Relaxed structures: Fm-3m LaS(100) on Fm-3m VN(100)

1 cell of LaS(100) on 2 of VN(100), with [01-1] along [001]; the film is strained by −1.2% and −1.2% in the plane and +0.6% along its normal. The learned potential PET-MAD placed the film on the substrate, for up to three pairs of terminations. DFT then relaxed up to 6 Å on each side of the interface, with the rest of the substrate held and the rest of the film rigid, and the same atoms of each slab alone.

The interface (4 La, 12 N, 4 S and 12 V atoms), relaxed in r2SCAN+rVV10:
32
Lattice="2.8987 2.8987 0 -2.8987 2.8987 0 0 0 35.84" pbc="T T F"
N -2.894 2.902 6.751
N 0.005 2.902 6.751
V -1.449 1.45 6.999
V 1.45 1.45 6.999
V 0.002 2.895 8.801
V 0.002 5.794 8.801
N -1.445 1.447 8.912
N -1.445 4.346 8.912
N 0 0 10.947
V -1.449 1.449 10.947
V 1.449 1.449 10.947
N 0 2.899 10.947
V 0.031 0.114 12.897
V 0.025 2.795 12.901
N 1.417 4.347 13.017
N -1.357 4.351 12.992
N -0.011 0.012 15.02
N 0.015 2.882 15.023
V -1.433 4.327 15.049
V 1.431 4.358 15.117
V -2.867 2.876 16.915
V -0.021 2.914 16.917
N 1.453 1.453 17.153
N 1.46 4.332 17.314
La -1.396 1.398 19.852
S -1.392 4.294 20.316
S -1.388 1.391 23.006
La -1.388 4.289 23.172
S -1.387 4.287 26.043
La -1.385 1.389 26.051
La -1.388 4.288 28.861
S -1.387 1.39 29.115

The strained slab of Fm-3m LaS(100) alone (4 La and 4 S atoms), relaxed in r2SCAN+rVV10:
8
Lattice="2.8987 2.8987 0 -2.8987 2.8987 0 0 0 22.4" pbc="T T F"
S -1.044 3.835 6.687
La 1.854 3.835 6.96
La -1.043 3.834 9.75
S 1.856 3.834 9.759
S -1.044 3.833 12.658
La 1.857 3.833 12.666
La -1.044 3.833 15.476
S 1.855 3.833 15.73
